Relaxed crystal structures

Ta2NbAu (P42/mmc), relaxed in r2SCAN:
{"group": "P4_2/mmc", "cell": {"a": 5.24, "c": 5.158}, "sites": [["Au", "2c", 0, 0.5, 0], ["Nb", "2e", 0, 0, 0.25], ["Ta", "4k", 0.2527, 0.5, 0.5]]}

Ta2Nb4OsAu2 (I4/mmm), relaxed in r2SCAN:
{"group": "I4/mmm", "cell": {"a": 3.319, "c": 28.592}, "sites": [["Os", "2a", 0, 0, 0], ["Ta", "4e", 0, 0, 0.4456], ["Nb", "4e", 0, 0, 0.1102], ["Au", "4e", 0, 0, 0.334], ["Nb", "4e", 0, 0, 0.2241]]}

Ta6Nb4Os2Au3 (Cmmm), relaxed in r2SCAN:
{"group": "Cmmm", "cell": {"a": 5.201, "b": 19.277, "c": 5.17}, "sites": [["Au", "2a", 0, 0, 0], ["Au", "4j", 0, 0.3729, 0.5], ["Os", "4f", 0.25, 0.25, 0.5], ["Ta", "8n", 0, 0.14, 0.247], ["Ta", "4h", 0.2491, 0, 0.5], ["Nb", "4i", 0, 0.4329, 0], ["Nb", "4i", 0, 0.2872, 0]]}

Ta6Nb4W2Au3 (Cmmm), relaxed in r2SCAN:
{"group": "Cmmm", "cell": {"a": 5.221, "b": 19.459, "c": 5.212}, "sites": [["Au", "2a", 0, 0, 0], ["Au", "4j", 0, 0.373, 0.5], ["W", "4f", 0.25, 0.25, 0.5], ["Ta", "8n", 0, 0.1369, 0.2476], ["Ta", "4h", 0.2495, 0, 0.5], ["Nb", "4i", 0, 0.4331, 0], ["Nb", "4i", 0, 0.2859, 0]]}

Ta2NbAu (Ama2), relaxed in r2SCAN:
{"group": "Ama2", "cell": {"a": 5.236, "b": 7.354, "c": 7.355}, "sites": [["Ta", "4a", 0, 0, 0], ["Au", "4b", 0.25, 0.2514, 0.2501], ["Nb", "4b", 0.25, 0.8743, 0.3744], ["Ta", "4b", 0.25, 0.1258, 0.6258]]}

Ta3Nb3Au2 (R32), relaxed in r2SCAN:
{"group": "R32", "cell": {"a": 7.373, "c": 9.029}, "sites": [["Au", "6c", 0, 0, 0.2514], ["Nb", "9d", 0.7499, 0, 0], ["Ta", "9e", 0.2501, 0, 0.5]]}
